Relaxed structures: amorphous Ge34Sb12Te54

A learned potential made each cell by melting and quenching, and DFT then relaxed it at 0 K.

A cell of the glass, with its volume free (Ge34Sb12Te54), relaxed in r2SCAN+rVV10:
100
Lattice="14.6372 0 0 0 14.6372 0 0 0 14.6372" pbc="T T T"
Ge 3.343 5.889 0.214
Te 10.413 3.521 0.338
Ge 14.593 3.616 0.41
Sb 8.645 12.229 0.543
Ge 4.218 12.259 0.806
Te 0.907 6.705 0.941
Te 2.741 9.96 0.878
Ge 1.487 0.416 1.213
Te 8.999 7.231 1.298
Te 7.144 3.427 1.374
Ge 11.653 7.091 1.359
Ge 12.483 4.738 1.484
Ge 4.987 1.771 1.644
Te 10.779 11.013 1.901
Te 14.303 13.063 1.884
Te 4.815 6.848 2.085
Te 5.937 10.959 2.66
Te 7.875 0.09 2.822
Te 12.304 0.048 2.884
Te 0.377 2.464 2.924
Te 3.358 13.962 2.931
Ge 2.327 4.357 2.994
Te 12.876 8.321 3.362
Sb 1.77 9.623 3.649
Sb 6.189 4.825 3.73
Te 11.63 4.356 4.002
Ge 10.971 12.613 4.091
Ge 9.403 1.97 4.198
Te 4.21 2.896 4.304
Sb 1.194 12.446 4.3
Ge 7.067 12.765 4.301
Ge 4.223 10.151 4.59
Ge 13.349 6.154 4.931
Te 8.936 7.185 5.09
Te 1.286 5.636 5.248
Te 5.139 7.826 5.338
Te 13.078 11.366 5.342
Te 8.711 11.03 5.433
Ge 11.182 8.962 5.556
Ge 13.457 1.155 5.882
Te 10.399 0.231 6.084
Te 7.759 3.123 6.097
Te 5.87 13.796 6.328
Te 1.51 0.524 6.619
Sb 3.567 11.659 6.705
Ge 7.272 8.554 6.849
Te 1.567 9.496 6.89
Sb 9.439 5.245 7.074
Te 12.638 7.287 7.157
Ge 3.033 7.265 7.316
Te 12.941 3.297 7.423
Ge 8.391 12.82 7.525
Sb 13.01 13.239 7.672
Sb 1.07 3.718 7.881
Te 4.51 3.116 8.326
Te 7.042 6.198 8.4
Sb 9.959 1.949 8.496
Te 10.998 11.491 8.669
Ge 2.831 1.102 8.809
Ge 4.675 10.79 9.074
Te 1.032 6.302 9.315
Te 7.4 10.842 9.3
Te 0.462 12.28 9.355
Te 4.419 8.213 9.476
Te 7.9 0.386 9.599
Te 12.062 0.555 10.019
Te 4.423 14.128 10.201
Te 10.352 7.94 10.345
Te 1.063 2.144 10.477
Ge 7.6 7.961 10.471
Ge 13.405 10.454 10.522
Te 9.279 4.029 10.8
Ge 10.439 13.173 10.963
Sb 4.833 3.447 11.098
Ge 3.254 11.699 11.085
Ge 7.367 2.343 11.342
Sb 2.218 5.103 11.584
Te 1.093 9.456 11.797
Ge 7.399 12.152 11.77
Ge 14.371 14.061 11.775
Te 13.038 4.815 11.955
Ge 3.573 1.223 12.257
Ge 11.126 6.618 12.411
Sb 11.475 2.421 12.464
Te 12.537 12.121 12.55
Te 6.901 6.39 12.726
Te 3.78 7.293 12.663
Te 5.242 10.777 12.761
Ge 0.136 7.063 12.989
Te 9.062 10.287 13.064
Te 1.888 13.187 13.358
Ge 7.738 1.617 13.756
Ge 9.274 5.654 13.802
Te 9.765 14.495 13.752
Te 5.654 0.064 13.899
Te 12.46 8.47 13.851
Te 13.608 1.222 13.981
Ge 0.56 10.899 14.07
Ge 7.056 8.76 14.282
Te 3.22 3.24 14.606

A cell of the glass, with its volume free (Ge34Sb12Te54), relaxed in r2SCAN+rVV10:
100
Lattice="14.7774 0 0 0 14.7774 0 0 0 14.7774" pbc="T T T"
Te 3.338 10.988 0.01
Te 14.098 11.455 0.228
Te 6.901 8.811 0.258
Te 11.559 6.763 0.785
Te 10.576 13.843 1.183
Sb 13.838 5.114 1.322
Ge 4.653 9.105 1.483
Ge 3.407 6.829 1.787
Te 4.512 14.581 1.776
Te 7.942 1.744 1.931
Ge 5.542 3.127 1.912
Ge 9.139 4.314 1.96
Te 0.929 7.973 2.009
Sb 0.397 14.251 1.952
Te 12.429 2.811 2.225
Te 2.031 3.534 2.24
Ge 11.704 11.583 2.195
Te 6.677 5.689 2.411
Sb 6.865 13.16 2.542
Ge 0.045 1.934 2.94
Ge 14.707 10.618 3.331
Sb 9.116 8.915 3.391
Te 5.986 10.518 3.369
Ge 2.615 13.886 3.367
Te 2.495 11.337 4.044
Te 13.55 13.124 3.998
Te 11.775 8.341 4.33
Te 9.59 11.514 4.385
Te 9.757 4.49 4.623
Ge 1.155 7.459 4.586
Te 3.598 6.634 4.837
Te 10.596 0.218 4.859
Sb 8.086 1.652 4.926
Te 4.888 2.794 4.885
Ge 2.381 4.082 4.932
Ge 7.292 5.382 5.062
Te 14.372 5.465 5.223
Te 0.177 1.681 5.575
Ge 11.955 10.697 5.697
Te 2.595 0.063 5.867
Te 8.068 7.841 5.851
Te 0.233 9.541 5.92
Te 6.759 13.994 5.907
Ge 1.357 12.357 6.34
Sb 5.487 9.159 6.392
Ge 12.814 3.361 6.819
Ge 11.154 1.447 7.077
Ge 12.912 7.515 7.085
Ge 1.253 5.174 7.514
Sb 4.585 2.904 7.696
Sb 6.671 4.952 7.817
Te 7.278 10.855 7.801
Te 3.295 11.225 7.928
Ge 5.652 0.316 7.99
Te 8.906 2.435 8.015
Te 11.318 5.359 7.967
Te 13.662 13.233 8.15
Te 11.346 9.691 8.194
Te 5.104 7.221 8.602
Te 14.672 3.127 8.747
Ge 11.722 14.765 8.971
Te 0.141 7.172 9.124
Ge 4.194 13.36 9.144
Ge 13.622 10.773 9.342
Ge 7.759 0.504 9.388
Te 9.578 13.276 9.569
Sb 9.278 7.207 9.748
Ge 6.009 9.869 9.907
Ge 13.16 5.298 10.075
Te 2.109 14.625 10.087
Te 11.881 2.07 10.634
Te 8.189 4.806 10.913
Te 2.75 4.048 11.06
Te 1.889 10.347 11.156
Te 5.563 12.488 11.233
Te 8.187 9.342 11.419
Te 11.541 7.432 11.452
Te 12.293 11.75 11.585
Te 7.672 0.976 11.978
Sb 4.104 1.793 12.017
Ge 4.417 10.16 12.201
Ge 9.613 13.911 12.199
Ge 0.159 2.083 12.265
Ge 2.088 13.072 12.325
Ge 6.422 7.594 12.735
Ge 14.324 13.025 12.855
Sb 10.863 1.309 13.099
Te 14.291 4.672 13.262
Ge 11.099 5.408 13.27
Ge 12.621 9.664 13.427
Te 8.382 5.761 13.527
Ge 2.528 4.488 13.745
Te 3.358 7.13 13.689
Sb 1.326 9.19 13.777
Te 2.137 1.075 13.924
Te 13.438 0.521 14.026
Te 5.352 3.635 13.962
Ge 9.32 12.406 14.214
Te 6.778 12.732 14.543
Te 10.238 9.965 14.657

A cell of the glass, with its volume free (Ge34Sb12Te54), relaxed in r2SCAN+rVV10:
100
Lattice="14.7825 0 0 0 14.7825 0 0 0 14.7825" pbc="T T T"
Te 13.209 1.194 0.113
Ge 3.372 11.624 0.529
Ge 7.346 11.98 0.568
Te 2.543 2.124 0.933
Te 8.608 7.394 1.066
Ge 0.902 8.764 1.499
Te 4.75 13.839 1.622
Ge 0.225 3.896 1.671
Te 7.798 3.485 1.8
Sb 11.368 10.034 1.856
Te 0.71 13.127 1.879
Ge 4.067 4.971 2.09
Te 11.119 12.835 2.095
Te 1.583 6.197 2.59
Ge 13.334 14.688 2.562
Ge 2.514 0.161 2.939
Ge 7.77 5.821 2.966
Te 12.811 5.667 3.079
Te 2.981 9.809 3.102
Te 10.647 1.75 3.586
Te 13.629 9.768 3.641
Te 5.447 6.753 3.767
Te 9.326 9.628 3.794
Sb 5.719 12.238 3.762
Te 5.451 2.034 4.183
Ge 14.255 12.384 4.324
Ge 11.054 4.243 4.351
Te 0.055 1.415 4.5
Te 7.753 14.082 4.466
Te 3.019 3.442 4.797
Ge 1.803 11.467 4.842
Ge 14.462 4.896 5.198
Te 9.009 5.588 5.255
Ge 12.438 1.385 5.529
Te 3.685 13.29 5.524
Ge 11.264 8.808 5.613
Sb 2.03 7.749 5.751
Sb 11.109 11.529 5.767
Sb 5.352 4.647 5.921
Ge 6.243 0.554 6.397
Te 5.841 9.827 6.524
Te 12.276 3.812 6.666
Te 14.308 7.096 6.77
Sb 2.102 1.559 7.03
Sb 8.543 12.067 7.018
Te 1.624 10.166 7.175
Te 8.647 1.755 7.274
Ge 12.089 14.65 7.505
Te 9.441 8.073 7.633
Te 4.056 6.706 7.653
Te 13.207 12.348 7.679
Ge 9.742 14.227 8.135
Sb 4.208 11.444 8.168
Sb 4.582 2.414 8.332
Te 0.804 3.683 8.465
Ge 6.761 8.663 8.81
Te 1.773 13.884 8.893
Ge 3.191 4.583 9.029
Te 7.119 4.994 9.022
Te 13.04 1.512 9.27
Te 8.985 10.308 9.353
Te 6.067 13.597 9.442
Ge 9.954 5.374 9.653
Sb 7.299 2.192 9.893
Te 14.216 9.341 10.098
Te 4.279 9.583 10.425
Sb 3.808 0.384 10.461
Te 13.055 5.295 10.625
Te 10.06 14.098 10.719
Ge 14.487 14.526 10.697
Ge 6.42 6.478 11.157
Te 3.511 5.903 11.258
Te 9.534 3.191 11.434
Ge 7.913 12.412 11.364
Te 9.516 7.324 11.573
Te 1.126 1.815 11.799
Sb 12.275 10.199 11.862
Ge 1.228 11.07 11.948
Ge 0.292 7.475 12.064
Ge 5.309 11.44 12.084
Ge 7.422 4.553 12.513
Ge 13.624 3.317 12.569
Ge 11.619 6.211 12.605
Te 5.739 2.551 12.664
Te 3.15 13.013 12.839
Ge 12.601 14.14 12.878
Ge 3.381 4.079 13.311
Te 6.812 13.914 13.428
Te 2.089 9.047 13.584
Te 9.379 11.06 13.704
Te 13.91 11.831 13.697
Te 12.986 8.152 13.792
Te 0.331 5.066 14.01
Ge 1.061 0.416 14.207
Ge 10.657 13.305 14.317
Te 8.945 0.568 14.449
Te 11.173 4.414 14.463
Te 5.569 10.117 14.503
Ge 8.62 5.045 14.633
Te 4.728 6.094 14.575

A cell of the glass, with its volume free (Ge34Sb12Te54), relaxed in r2SCAN+rVV10:
100
Lattice="14.6657 0 0 0 14.6657 0 0 0 14.6657" pbc="T T T"
Te 4.859 5.098 0.361
Sb 7.559 11.396 0.392
Te 1.981 8.219 0.516
Ge 3.832 10.615 0.53
Sb 4.471 0.143 0.631
Te 7.056 1.314 0.926
Sb 8.533 5.562 0.906
Ge 2.722 3.669 1.133
Te 12.98 11.485 1.059
Te 0.708 0.734 1.578
Te 9.508 8.068 1.584
Ge 4.025 7.096 1.764
Ge 0.723 5.517 1.91
Te 10.179 3.511 2.014
Te 5.445 12.481 2.024
Ge 12.841 1.775 2.129
Te 13.158 7.34 2.137
Ge 0.684 12.615 2.148
Te 5.412 9.159 2.418
Te 9.388 11.43 2.725
Ge 13.435 9.767 3.078
Te 3.979 2.288 3.248
Te 14.084 3.737 3.668
Ge 8.255 9.061 3.737
Te 1.297 9.917 3.747
Te 6.802 5.402 3.801
Te 2.672 6.251 3.843
Ge 8.016 13.514 4.088
Sb 1.463 1.019 4.333
Sb 8.675 2.486 4.315
Sb 11.859 5.644 4.318
Te 10.316 0.215 4.416
Te 3.139 13.402 4.486
Te 13.815 13.298 4.635
Ge 4.506 4.45 4.817
Sb 11.78 10.824 4.961
Ge 1.2 11.912 5.517
Te 10.347 8.27 5.568
Ge 5.498 10.888 5.643
Te 6.314 0.971 5.963
Ge 8.183 5.866 6.169
Te 10.187 3.938 6.271
Sb 13.68 6.931 6.252
Te 8.006 11.872 6.35
Te 1.186 5.008 6.589
Te 6.076 8.358 6.727
Te 13.146 2.206 6.983
Te 2.216 8.498 7.471
Te 13.144 10.611 7.474
Ge 4.212 4.797 7.57
Te 3.375 2.202 7.652
Te 6.907 4.039 7.884
Ge 8.404 9.29 7.878
Te 4.239 11.97 7.855
Te 11.315 12.959 7.89
Ge 1.508 11.234 7.971
Sb 6.952 14.047 8.161
Ge 0.659 3.034 8.426
Te 0.947 14.165 8.41
Ge 13.117 0.11 8.475
Te 12.525 5.868 8.619
Te 9.468 0.596 8.943
Ge 4.57 9.319 8.886
Ge 5.06 1.234 9.641
Ge 0.784 7.931 9.64
Ge 0.314 5.432 9.725
Te 9.248 7.157 9.728
Ge 7.131 5.589 9.996
Te 7.254 10.766 9.965
Sb 12.795 8.639 10.167
Ge 5.22 7.151 10.354
Te 3.543 5.04 10.464
Ge 10.713 11.203 10.656
Ge 12.464 0.522 10.797
Ge 1.347 1.145 10.763
Te 11.788 3.023 10.761
Te 3.421 13.993 10.755
Ge 10.472 13.758 11.111
Te 2.24 9.183 11.381
Te 13.425 11.276 11.402
Ge 4.842 2.966 11.517
Ge 8.152 8.874 11.518
Te 7.323 3.787 11.943
Te 7.185 14.391 11.902
Te 0.089 5.636 12.486
Te 14.333 14.581 12.483
Te 6.219 7.631 12.811
Ge 2.579 6.915 12.865
Te 5.263 10.958 12.9
Ge 4.931 13.57 12.913
Sb 12.702 7.637 12.97
Te 10.004 9.986 13.015
Te 10.312 5.897 13.125
Te 3.032 2.278 13.411
Sb 10.704 2.935 13.402
Ge 14.602 10.273 13.777
Te 10.693 14.401 13.803
Te 1.833 12.237 14.123
Ge 8.153 13.983 14.28
Te 13.257 3.146 14.525

A cell of the glass, with its volume free (Ge34Sb12Te54), relaxed in r2SCAN+rVV10:
100
Lattice="14.7733 0 0 0 14.7733 0 0 0 14.7733" pbc="T T T"
Te 3.173 11.395 0.144
Te 5.485 3.356 0.374
Te 11.023 6.936 0.498
Te 11.522 2.654 0.651
Te 6.477 10.482 0.662
Ge 14.583 10.01 0.907
Te 7.047 6.497 1.015
Ge 8.039 3.703 1.165
Ge 9.077 10.372 1.184
Ge 14.665 1.433 1.281
Sb 5.54 0.73 1.402
Te 8.35 0.687 1.543
Te 3.277 7.861 1.51
Te 2.294 0.355 1.622
Ge 13.668 13.897 1.623
Ge 9.025 7.922 2.004
Te 11.217 13.393 2.243
Ge 2.019 10.208 2.294
Te 13.886 5.47 2.407
Te 12.421 9.49 2.441
Ge 11.313 4.34 2.723
Ge 5.565 8.963 2.702
Ge 5.538 5.221 2.993
Sb 6.321 12.741 3.077
Te 2.772 4.121 3.386
Te 0.026 12.516 3.639
Ge 14.348 1.695 3.75
Te 8.818 11.449 3.794
Te 7.627 3.813 3.944
Ge 2.846 6.736 3.897
Te 11.806 2.024 4.243
Ge 12.148 11.696 4.152
Ge 8.424 1.146 4.258
Ge 0.325 3.967 4.264
Te 4.442 10.991 4.27
Sb 13.252 7.436 4.53
Te 9.613 7.545 4.556
Sb 7.325 9.297 5.077
Te 1.139 8.229 5.213
Te 5.056 6.865 5.302
Ge 14.757 14.586 5.342
Te 6.508 14.48 5.387
Te 2.642 14.564 5.465
Ge 12.015 3.398 6.519
Sb 9.633 4.823 6.513
Te 14.114 5.018 6.461
Te 11.071 13.565 6.541
Te 4.601 3.077 6.921
Ge 2.082 2.089 7.032
Te 11.97 9.384 7.145
Te 0.382 11.407 7.179
Te 8.468 2.32 7.544
Ge 13.643 13.921 7.613
Te 7.978 10.384 7.653
Ge 2.437 13.043 7.675
Te 7.339 6.276 8.04
Te 4.671 11.844 8.017
Ge 10.442 11.363 8.143
Te 12.944 1.929 8.485
Ge 5.1 0.988 8.664
Te 11.014 5.402 8.945
Sb 10.45 0.509 9.011
Ge 4.388 4.719 9.156
Ge 13.464 10.245 9.22
Te 2.247 0.411 9.276
Sb 9.429 7.765 9.424
Te 2.759 8.494 9.453
Te 1.775 4.25 9.616
Te 14.204 7.647 9.6
Sb 8.184 3.999 9.888
Te 7.538 13.859 9.961
Sb 5.475 8.283 10.147
Ge 4.653 12.748 10.553
Te 11.846 13.184 10.73
Te 5.621 2.705 10.808
Ge 9.332 11.96 10.957
Te 1.782 11.712 11.135
Sb 1.999 6.453 11.446
Te 10.072 2.123 11.607
Te 5.735 10.6 11.839
Te 8.414 6.733 11.917
Te 11.402 9.558 11.949
Ge 2.173 2.511 12.013
Ge 13.222 7.676 12.03
Te 12.67 5.08 12.177
Te 4.746 6.461 12.191
Ge 7.508 0.518 12.303
Te 14.364 1.589 12.337
Ge 3.078 9.739 12.512
Sb 11.271 14.664 13.098
Ge 1.597 12.942 13.456
Te 8.936 13.081 13.524
Ge 9.502 8.606 13.603
Ge 2.666 0.467 13.719
Sb 10.193 4.53 13.711
Te 5.197 14.104 13.709
Te 0.337 8.204 13.816
Te 2.071 4.453 13.86
Ge 14.264 3.483 14.303
Te 13.894 12.27 14.276

A cell of the glass, with its volume free (Ge34Sb12Te54), relaxed in r2SCAN+rVV10:
100
Lattice="14.772 0 0 0 14.772 0 0 0 14.772" pbc="T T T"
Te 2.549 1.379 0.084
Te 13.803 12.883 0.241
Ge 4.878 13.854 0.194
Ge 1.439 8.612 0.267
Ge 0.228 2.521 0.519
Ge 5.965 8.032 0.496
Te 6.824 0.973 0.637
Te 0.221 5.148 1.003
Te 10.102 10.948 0.957
Sb 11.237 0.58 1.155
Te 13.273 8.321 1.457
Te 6.336 11.958 1.513
Te 10.555 3.3 1.59
Sb 3.1 5.097 1.556
Te 6.256 5.529 1.592
Ge 1.346 12.618 1.581
Te 10.208 6.772 2.214
Ge 5.126 9.72 2.286
Sb 12.576 10.929 2.298
Ge 2.135 0.17 2.495
Ge 9.45 9.227 2.806
Te 14.336 1.518 2.867
Ge 8.084 5.915 3.46
Te 2.14 6.798 3.619
Te 0.907 10.924 3.631
Te 9.998 14.366 3.561
Te 4.671 2.743 3.66
Ge 0.476 4.319 3.843
Ge 7.162 9.466 3.771
Sb 7.333 1.619 3.858
Ge 3.534 10.742 4.001
Te 4.302 13.281 4.02
Ge 11.337 3.252 4.135
Te 11.217 9.568 4.715
Te 12.915 5.132 5.02
Te 7.626 11.706 5.049
Te 8.809 3.945 5.094
Ge 11.622 0.942 5.175
Te 7.188 7.426 5.426
Ge 2.245 14.456 5.361
Sb 14.083 14.277 5.54
Ge 3.75 5.664 5.576
Ge 10.393 11.983 5.69
Ge 3.422 1.868 5.783
Te 6.908 0.285 6.364
Te 3.909 9.612 6.403
Te 1.896 3.886 6.515
Te 0.05 8.024 6.616
Ge 2.512 7.308 7.017
Ge 1.244 10.569 6.958
Te 13.297 11.849 6.979
Te 10.235 0.713 7.437
Ge 5.182 1.857 7.504
Sb 7.261 10.269 7.59
Te 2.731 13.117 7.643
Te 14.558 1.042 7.93
Te 6.006 4.365 7.898
Sb 10.207 7.203 8.064
Te 10.026 10.799 8.132
Te 10.175 4.328 8.242
Te 6.394 12.535 9.016
Ge 12.165 1.182 9.154
Ge 0.68 13.52 9.254
Te 13.94 5.36 9.382
Te 3.17 7.259 9.573
Te 7.813 7.763 9.617
Te 1.451 10.35 9.644
Te 4.058 0.981 9.703
Sb 3.584 4.439 9.672
Ge 13.747 11.703 9.667
Ge 9.442 13.063 9.699
Te 11.824 8.044 10.256
Te 7.844 1.408 10.428
Sb 11.858 3.631 10.415
Sb 7.741 4.307 10.421
Sb 4.375 11.699 10.906
Te 11.855 14.026 10.882
Ge 14.715 1.838 11.345
Ge 9.566 8.924 11.265
Te 1.536 14.319 11.709
Ge 5.538 1.619 11.918
Ge 14.545 5.72 11.941
Te 5.538 9.35 11.906
Te 9.608 11.444 11.921
Te 5.308 4.503 11.967
Ge 10.142 5.647 12.075
Ge 9.883 1.711 12.303
Te 1.61 3.833 12.3
Te 0.437 8.252 12.452
Te 6.147 13.313 12.593
Ge 0.308 11.935 12.755
Te 13.133 1.934 13.525
Te 8.691 3.847 13.498
Te 9.202 7.759 13.541
Ge 7.222 10.909 13.506
Te 12.426 5.646 13.617
Ge 12.504 8.408 13.597
Sb 9.063 14.555 14.138
Te 3.647 7.025 14.27
Te 2.529 11.162 14.28
